Relaxed structures from a DFT study of Co on Ge's site at the 30° Shockley partial in Ge (Fd-3m)

They can include metastable forms and reference structures, such as a clean host or a free molecule. Learned potentials proposed many of the starting structures, and made any amorphous part.

The defect in the dipole's cell (CoGe575, charge -2, net moment 3 μB), relaxed in r2SCAN:
576
Lattice="21.4749 -19.7064 0.976 20.3655 19.7064 -0.8394 0 0 16.0607" pbc="T T T"
Ge 12.514 9.421 -0.335
Ge 28.77 10.245 -0.284
Ge 17.229 6.144 -0.16
Ge 26.513 6.947 -0.192
Ge 26.474 9.395 -0.2
Ge 14.854 10.236 -0.213
Ge 14.878 12.707 -0.19
Ge 21.961 2.866 -0.05
Ge 17.282 3.685 -0.091
Ge 24.269 3.674 -0.074
Ge 24.203 6.13 -0.136
Ge 19.552 6.956 -0.132
Ge 19.529 9.415 -0.147
Ge 21.85 10.231 -0.145
Ge 21.853 12.69 -0.114
Ge 17.219 13.518 -0.123
Ge 24.169 13.512 -0.143
Ge 24.205 15.969 -0.076
Ge 17.277 15.98 -0.045
Ge 19.618 16.809 -0.022
Ge 19.756 -0.413 0.089
Ge 15.202 0.403 0.074
Ge 22.054 0.409 0.066
Ge 12.937 -0.432 0.155
Ge 12.97 -2.904 0.287
Ge 26.895 -2.836 0.278
Ge 29.328 -6.943 0.428
Ge 10.746 -6.307 0.458
Ge 31.664 -6.084 0.53
Ge 10.741 -3.9 0.458
Ge 31.658 -3.588 0.469
Ge 8.41 -7.031 0.582
Ge 6.142 -2.897 0.702
Ge 34.032 -2.828 0.88
Ge 6.202 -0.411 0.878
Ge 3.946 0.429 0.976
Ge 41.289 -0.424 1.11
Ge 39.004 0.417 1.17
Ge 4.23 2.888 1.2
Ge 34.244 -0.376 1.347
Ge 6.6 3.688 1.28
Ge 6.647 6.156 1.368
Ge 34.532 3.759 1.486
Ge 34.57 6.199 1.526
Ge 8.996 6.942 1.58
Ge 29.939 6.984 1.647
Ge 11.347 10.271 1.643
Ge 32.214 2.998 1.668
Ge 27.758 3.634 1.738
Ge 13.714 6.135 1.749
Ge 29.938 9.424 1.687
Ge 9.6 -0.655 1.794
Ge 11.436 2.808 1.756
Ge 13.756 3.668 1.835
Ge 27.656 6.096 1.808
Ge 16.043 6.957 1.83
Ge 16.03 9.422 1.809
Ge 25.318 10.222 1.816
Ge 25.313 12.672 1.844
Ge 18.464 2.863 1.94
Ge 25.447 2.89 1.949
Ge 20.778 3.678 1.943
Ge 20.72 6.135 1.885
Ge 23.035 6.949 1.869
Ge 23.006 9.404 1.859
Ge 18.36 10.236 1.856
Ge 18.374 12.699 1.888
Ge 20.702 13.517 1.903
Ge 30.078 -0.416 1.998
Ge 25.565 0.429 2.008
Ge 20.751 15.977 1.978
Ge 23.075 16.808 1.957
Ge 16.291 -0.421 2.136
Ge 23.27 -0.408 2.061
Ge 11.75 0.381 2.135
Ge 18.591 0.408 2.093
Ge 18.759 -16.815 2.188
Ge 21.082 -15.986 2.169
Ge 21.135 -13.527 2.244
Ge 21.075 -3.687 2.21
Ge 16.423 -2.878 2.225
Ge 23.386 -2.864 2.213
Ge 16.513 -12.693 2.3
Ge 23.461 -12.708 2.262
Ge 16.521 -10.242 2.328
Ge 23.48 -10.246 2.295
Ge 18.832 -9.421 2.29
Ge 25.809 -9.43 2.344
Ge 18.814 -6.966 2.278
Ge 25.8 -6.966 2.324
Ge 14.17 -6.17 2.345
Ge 21.127 -6.144 2.267
Ge 14.13 -3.715 2.292
Ge 28.093 -3.676 2.321
Ge 28.127 -6.141 2.408
Ge 9.582 -3.013 2.433
Ge 30.416 -2.822 2.42
Ge 32.217 0.648 2.354
Ge 30.492 -10.277 2.512
Ge 11.888 -9.47 2.451
Ge 11.88 -7.03 2.478
Ge 32.84 -6.949 2.574
Ge 7.255 -6.222 2.609
Ge 7.277 -3.783 2.654
Ge 35.19 -6.161 2.784
Ge 7.577 0.374 2.801
Ge 35.234 -3.693 2.867
Ge 37.604 -2.894 2.948
Ge 2.829 -0.425 2.977
Ge 0.544 0.417 3.038
Ge 37.885 -0.434 3.172
Ge 35.628 0.402 3.266
Ge 7.799 2.823 3.269
Ge 35.686 2.888 3.435
Ge 10.176 6.081 3.624
Ge 33.415 7.001 3.556
Ge 10.17 3.583 3.687
Ge 31.075 3.867 3.666
Ge 31.078 6.276 3.671
Ge 12.512 6.938 3.728
Ge 12.515 9.423 3.681
Ge 28.787 10.226 3.725
Ge 28.826 2.905 3.829
Ge 26.51 6.965 3.807
Ge 26.474 9.413 3.817
Ge 14.852 10.241 3.804
Ge 14.872 12.714 3.831
Ge 14.952 2.852 3.887
Ge 17.275 3.677 3.926
Ge 24.247 3.679 3.935
Ge 17.221 6.138 3.856
Ge 24.204 6.136 3.879
Ge 19.544 6.954 3.882
Ge 19.527 9.414 3.866
Ge 21.848 10.233 3.868
Ge 21.86 12.693 3.898
Ge 17.213 13.52 3.899
Ge 24.179 13.513 3.868
Ge 24.225 15.973 3.933
Ge 28.914 0.433 3.984
Ge 21.947 2.865 3.969
Ge 17.265 15.982 3.981
Ge 19.604 16.809 4.001
Ge 19.801 -0.412 4.09
Ge 26.648 -0.404 4.072
Ge 15.076 0.399 4.123
Ge 22.1 0.409 4.064
Ge 22.217 -16.817 4.168
Ge 17.625 -15.982 4.22
Ge 24.557 -15.987 4.193
Ge 17.597 -3.697 4.233
Ge 24.567 -3.69 4.245
Ge 19.899 -2.869 4.205
Ge 12.768 -0.458 4.234
Ge 17.664 -13.525 4.287
Ge 24.618 -13.526 4.273
Ge 19.98 -12.703 4.262
Ge 26.958 -12.714 4.341
Ge 19.991 -10.244 4.294
Ge 15.361 -9.428 4.346
Ge 22.311 -9.425 4.299
Ge 15.344 -6.977 4.34
Ge 22.294 -6.966 4.285
Ge 17.649 -6.151 4.287
Ge 24.616 -6.149 4.314
Ge 12.972 -2.906 4.309
Ge 26.88 -2.853 4.285
Ge 13.062 -10.274 4.426
Ge 26.985 -10.244 4.366
Ge 29.334 -6.948 4.442
Ge 29.325 -9.431 4.491
Ge 10.698 -6.179 4.482
Ge 31.676 -6.101 4.548
Ge 10.683 -3.715 4.491
Ge 31.69 -3.612 4.482
Ge 8.406 -7.031 4.598
Ge 6.185 -2.927 4.706
Ge 6.399 -0.46 4.823
Ge 34.075 -2.856 4.878
Ge 4.098 0.408 4.94
Ge 32.303 0.64 4.918
Ge 41.224 -0.425 5.171
Ge 38.938 0.415 5.242
Ge 4.256 2.877 5.203
Ge 34.44 -0.42 5.25
Ge 6.616 3.679 5.275
Ge 6.657 6.149 5.372
Ge 34.574 3.773 5.468
Ge 34.583 6.21 5.539
Ge 32.275 2.994 5.58
Ge 9.003 6.939 5.591
Ge 29.949 7.004 5.725
Ge 29.938 9.442 5.731
Ge 11.348 10.267 5.662
Ge 11.403 2.791 5.783
Ge 13.702 6.122 5.768
Ge 27.654 6.15 5.818
Ge 16.034 6.949 5.846
Ge 16.028 9.416 5.822
Ge 25.312 10.226 5.833
Ge 30.257 -0.361 5.92
Ge 13.736 3.65 5.854
Ge 27.712 3.694 5.863
Ge 20.718 6.138 5.898
Ge 23.031 6.953 5.882
Ge 23.001 9.407 5.873
Ge 18.359 10.231 5.87
Ge 18.38 12.693 5.899
Ge 25.305 12.674 5.867
Ge 20.707 13.517 5.914
Ge 18.461 2.863 5.957
Ge 25.414 2.873 5.953
Ge 20.771 3.681 5.962
Ge 20.761 15.976 5.985
Ge 23.086 16.81 5.962
Ge 16.328 -0.423 6.101
Ge 23.232 -0.412 6.11
Ge 18.618 0.409 6.075
Ge 25.523 0.415 6.081
Ge 18.748 -16.816 6.212
Ge 21.075 -15.984 6.192
Ge 21.07 -3.688 6.228
Ge 16.427 -2.879 6.232
Ge 23.381 -2.868 6.232
Ge 21.13 -13.525 6.263
Ge 16.524 -12.687 6.31
Ge 23.457 -12.701 6.281
Ge 16.523 -10.237 6.343
Ge 23.481 -10.239 6.311
Ge 18.834 -9.419 6.307
Ge 18.812 -6.965 6.298
Ge 25.808 -6.956 6.338
Ge 21.124 -6.145 6.286
Ge 14.136 -3.718 6.313
Ge 28.105 -3.655 6.33
Ge 11.575 0.355 6.258
Ge 11.892 -9.471 6.438
Ge 25.812 -9.422 6.361
Ge 11.884 -7.034 6.44
Ge 14.176 -6.172 6.353
Ge 28.14 -6.128 6.417
Ge 30.44 -2.795 6.4
Ge 30.495 -10.281 6.527
Ge 32.838 -6.954 6.598
Ge 7.247 -6.227 6.63
Ge 9.548 -3.002 6.582
Ge 7.254 -3.79 6.702
Ge 35.183 -6.158 6.811
Ge 35.223 -3.687 6.905
Ge 2.898 -0.422 6.933
Ge 7.391 0.412 6.927
Ge 37.584 -2.885 6.975
Ge 0.612 0.418 7.006
Ge 37.738 -0.415 7.237
Ge 9.529 -0.649 7.258
Ge 7.765 2.846 7.303
Ge 35.436 0.448 7.352
Ge 35.647 2.916 7.464
Ge 10.167 6.083 7.645
Ge 33.425 7.005 7.574
Ge 10.154 3.589 7.71
Ge 31.153 3.694 7.682
Ge 31.13 6.158 7.691
Ge 12.507 6.934 7.745
Ge 12.517 9.417 7.696
Ge 28.771 10.247 7.745
Ge 26.498 6.957 7.835
Ge 26.47 9.408 7.829
Ge 14.855 10.235 7.818
Ge 14.88 12.705 7.841
Ge 14.962 2.852 7.899
Ge 28.861 2.897 7.874
Ge 17.275 3.685 7.94
Ge 17.226 6.144 7.87
Ge 24.19 6.138 7.895
Ge 19.548 6.958 7.898
Ge 19.526 9.417 7.883
Ge 21.846 10.234 7.886
Ge 21.852 12.693 7.916
Ge 17.221 13.517 7.907
Ge 24.167 13.518 7.887
Ge 29.078 0.449 7.953
Ge 21.946 2.863 7.982
Ge 24.251 3.683 7.956
Ge 17.28 15.979 7.986
Ge 24.203 15.974 7.955
Ge 19.62 16.809 8.009
Ge 19.752 -0.414 8.12
Ge 26.767 -0.401 8.065
Ge 15.201 0.403 8.105
Ge 22.051 0.406 8.098
Ge 22.236 -16.815 8.174
Ge 17.608 -15.985 8.241
Ge 24.573 -15.988 8.196
Ge 19.892 -2.87 8.224
Ge 12.936 -0.433 8.185
Ge 17.656 -13.525 8.306
Ge 24.625 -13.526 8.28
Ge 19.976 -12.704 8.28
Ge 19.993 -10.244 8.31
Ge 22.313 -9.422 8.315
Ge 22.301 -6.962 8.3
Ge 17.639 -6.15 8.305
Ge 24.624 -6.143 8.329
Ge 17.589 -3.693 8.251
Ge 24.572 -3.682 8.26
Ge 12.97 -2.904 8.317
Ge 26.895 -2.855 8.301
Ge 26.966 -12.721 8.35
Ge 13.046 -10.253 8.444
Ge 26.988 -10.248 8.379
Ge 15.357 -9.432 8.363
Ge 15.333 -6.981 8.358
Ge 29.325 -9.43 8.504
Ge 29.329 -6.944 8.459
Ge 10.746 -6.307 8.488
Ge 10.741 -3.9 8.488
Ge 31.664 -3.588 8.5
Ge 8.408 -7.028 8.612
Ge 31.665 -6.086 8.561
Ge 6.142 -2.896 8.732
Ge 34.038 -2.83 8.91
Ge 6.202 -0.411 8.909
Ge 3.946 0.429 9.006
Ge 41.292 -0.425 9.14
Ge 39.008 0.417 9.2
Ge 4.231 2.887 9.231
Ge 6.601 3.688 9.31
Ge 34.255 -0.38 9.374
Ge 6.647 6.155 9.398
Ge 34.556 3.764 9.519
Ge 34.578 6.204 9.566
Ge 8.997 6.941 9.611
Ge 32.248 3.002 9.746
Ge 29.957 7.002 9.702
Ge 29.939 9.441 9.723
Ge 11.349 10.268 9.672
Ge 9.6 -0.655 9.824
Ge 11.435 2.808 9.786
Ge 13.714 6.133 9.78
Ge 27.662 6.152 9.835
Ge 16.03 9.422 9.84
Ge 25.313 10.231 9.845
Ge 13.755 3.667 9.867
Ge 27.724 3.697 9.899
Ge 20.716 6.137 9.914
Ge 16.042 6.957 9.861
Ge 23.029 6.954 9.905
Ge 23.003 9.408 9.889
Ge 18.36 10.237 9.888
Ge 18.375 12.699 9.919
Ge 25.311 12.679 9.872
Ge 20.701 13.518 9.934
Ge 18.459 2.863 9.969
Ge 25.424 2.876 9.968
Ge 20.77 3.68 9.977
Ge 20.752 15.978 10.009
Ge 23.075 16.809 9.988
Ge 23.263 -0.409 10.097
Ge 30.082 -0.38 10.063
Ge 18.591 0.408 10.126
Ge 25.564 0.418 10.061
Ge 18.768 -16.815 10.215
Ge 21.089 -15.985 10.196
Ge 21.074 -3.686 10.241
Ge 23.387 -2.864 10.248
Ge 16.291 -0.421 10.166
Ge 11.75 0.38 10.166
Ge 21.137 -13.525 10.274
Ge 16.52 -12.69 10.332
Ge 23.463 -12.706 10.292
Ge 23.482 -10.244 10.325
Ge 18.834 -9.419 10.32
Ge 18.815 -6.964 10.309
Ge 21.127 -6.143 10.299
Ge 14.13 -3.714 10.322
Ge 16.423 -2.877 10.256
Ge 16.523 -10.239 10.36
Ge 25.811 -9.428 10.374
Ge 25.801 -6.963 10.356
Ge 14.171 -6.169 10.376
Ge 28.13 -6.138 10.438
Ge 28.086 -3.671 10.358
Ge 30.406 -2.809 10.435
Ge 32.237 0.646 10.393
Ge 30.493 -10.278 10.543
Ge 11.892 -9.466 10.485
Ge 11.88 -7.027 10.508
Ge 9.582 -3.012 10.463
Ge 32.842 -6.952 10.604
Ge 7.255 -6.22 10.64
Ge 7.277 -3.781 10.684
Ge 35.191 -6.163 10.813
Ge 7.578 0.374 10.832
Ge 35.235 -3.695 10.9
Ge 37.606 -2.895 10.977
Ge 2.829 -0.424 11.008
Ge 0.544 0.417 11.069
Ge 37.89 -0.436 11.201
Ge 35.634 0.401 11.297
Ge 7.8 2.823 11.3
Ge 35.705 2.886 11.466
Ge 33.42 7.004 11.595
Ge 10.172 3.582 11.718
Ge 31.093 3.872 11.728
Ge 10.176 6.08 11.655
Ge 31.084 6.28 11.726
Ge 12.515 9.422 11.712
Ge 12.512 6.937 11.759
Ge 26.474 9.421 11.84
Ge 14.853 10.241 11.835
Ge 28.788 10.231 11.764
Ge 14.953 2.852 11.918
Ge 28.843 2.922 11.933
Ge 17.221 6.138 11.886
Ge 24.205 6.138 11.906
Ge 19.545 6.954 11.915
Ge 26.508 6.975 11.853
Ge 19.527 9.414 11.897
Ge 21.848 10.233 11.901
Ge 14.872 12.714 11.862
Ge 21.86 12.693 11.929
Ge 17.213 13.519 11.93
Ge 24.179 13.514 11.9
Ge 21.956 2.867 11.992
Ge 17.275 3.677 11.958
Ge 24.261 3.682 11.979
Ge 17.265 15.981 12.013
Ge 24.225 15.973 11.964
Ge 19.603 16.809 12.032
Ge 19.805 -0.41 12.122
Ge 26.652 -0.395 12.128
Ge 22.104 0.413 12.104
Ge 28.918 0.446 12.052
Ge 22.217 -16.816 12.199
Ge 17.639 -15.98 12.245
Ge 24.558 -15.987 12.224
Ge 19.901 -2.867 12.238
Ge 15.077 0.399 12.155
Ge 17.669 -13.523 12.319
Ge 24.618 -13.525 12.304
Ge 19.983 -12.701 12.292
Ge 19.994 -10.242 12.324
Ge 22.313 -9.422 12.329
Ge 22.296 -6.963 12.316
Ge 17.651 -6.15 12.318
Ge 24.617 -6.145 12.347
Ge 17.599 -3.695 12.263
Ge 24.569 -3.686 12.281
Ge 12.973 -2.906 12.34
Ge 26.882 -2.846 12.326
Ge 12.769 -0.458 12.264
Ge 26.958 -12.713 12.371
Ge 26.986 -10.242 12.397
Ge 15.363 -9.425 12.378
Ge 15.346 -6.975 12.371
Ge 13.065 -10.271 12.46
Ge 29.325 -9.428 12.521
Ge 29.334 -6.943 12.475
Ge 10.699 -6.176 12.513
Ge 10.684 -3.713 12.521
Ge 31.682 -3.599 12.51
Ge 8.406 -7.027 12.63
Ge 31.675 -6.093 12.569
Ge 6.185 -2.926 12.738
Ge 34.072 -2.85 12.906
Ge 6.399 -0.459 12.854
Ge 4.098 0.408 12.971
Ge 32.297 0.647 12.96
Ge 41.222 -0.424 13.202
Ge 4.254 2.878 13.235
Ge 34.436 -0.414 13.278
Ge 38.936 0.415 13.274
Ge 6.615 3.679 13.306
Ge 6.657 6.15 13.403
Ge 34.59 3.773 13.487
Ge 32.3 3 13.641
Ge 34.588 6.209 13.576
Ge 9.002 6.94 13.621
Ge 11.347 10.272 13.689
Ge 11.405 2.791 13.815
Ge 13.703 6.122 13.799
Ge 27.651 6.128 13.84
Ge 29.942 7.002 13.777
Ge 29.941 9.438 13.766
Ge 13.739 3.65 13.885
Ge 20.723 6.137 13.927
Ge 16.036 6.949 13.877
Ge 23.037 6.949 13.917
Ge 16.028 9.416 13.853
Ge 23.005 9.404 13.903
Ge 18.36 10.23 13.902
Ge 25.316 10.22 13.866
Ge 18.379 12.693 13.93
Ge 25.308 12.669 13.896
Ge 20.707 13.515 13.945
Ge 30.258 -0.343 13.998
Ge 18.47 2.864 13.984
Ge 25.465 2.896 13.983
Ge 20.782 3.68 13.991
Ge 27.786 3.688 14.018
Ge 20.76 15.975 14.016
Ge 23.086 16.808 13.994
Ge 16.33 -0.422 14.131
Ge 23.249 -0.404 14.146
Ge 18.62 0.409 14.107
Ge 25.537 0.438 14.138
Ge 18.747 -16.816 14.244
Ge 21.073 -15.984 14.222
Ge 21.13 -13.524 14.294
Ge 16.525 -12.685 14.341
Ge 23.457 -12.7 14.311
Ge 23.481 -10.238 14.342
Ge 18.836 -9.417 14.337
Ge 18.814 -6.963 14.329
Ge 21.126 -6.142 14.318
Ge 14.137 -3.717 14.343
Ge 21.074 -3.685 14.259
Ge 16.429 -2.878 14.263
Ge 23.384 -2.861 14.267
Ge 11.575 0.355 14.289
Ge 16.526 -10.236 14.374
Ge 25.812 -9.42 14.392
Ge 25.809 -6.954 14.37
Ge 14.178 -6.171 14.384
Ge 28.139 -6.12 14.449
Ge 28.106 -3.648 14.372
Ge 30.438 -2.784 14.428
Ge 11.892 -9.469 14.472
Ge 11.886 -7.033 14.471
Ge 30.494 -10.279 14.557
Ge 32.835 -6.948 14.625
Ge 9.549 -3.002 14.613
Ge 7.248 -6.227 14.662
Ge 7.254 -3.79 14.733
Ge 35.181 -6.156 14.84
Ge 35.218 -3.684 14.935
Ge 37.58 -2.884 15.005
Ge 2.897 -0.423 14.965
Ge 0.611 0.418 15.037
Ge 7.392 0.412 14.957
Ge 9.529 -0.649 15.288
Ge 37.732 -0.413 15.268
Ge 7.764 2.846 15.334
Ge 35.429 0.45 15.384
Ge 35.642 2.919 15.497
Ge 33.411 7.005 15.601
Ge 10.154 3.589 15.74
Ge 31.035 3.631 15.669
Ge 10.167 6.084 15.675
Ge 31.135 6.105 15.717
Ge 12.507 6.937 15.775
Ge 14.967 2.852 15.929
Co 28.872 2.886 15.902
Ge 29.116 0.585 16.021
Ge 26.828 -0.375 16.099
Ge 22.232 -16.816 16.207
Ge 24.57 -15.988 16.227
Ge 17.603 -15.986 16.273
Ge 17.655 -13.527 16.337
Ge 24.624 -13.526 16.311
Ge 19.973 -12.706 16.311
Ge 19.991 -10.246 16.34
Ge 22.311 -9.425 16.346
Ge 22.3 -6.965 16.33
Ge 17.641 -6.148 16.335
Ge 17.592 -3.692 16.281
Ge 24.578 -3.682 16.29
Ge 19.894 -2.868 16.253
Ge 26.965 -12.72 16.381
Ge 26.987 -10.248 16.41
Ge 15.358 -9.43 16.393
Ge 15.336 -6.979 16.389
Ge 24.621 -6.143 16.36
Ge 13.049 -10.254 16.474
Ge 29.324 -9.428 16.534
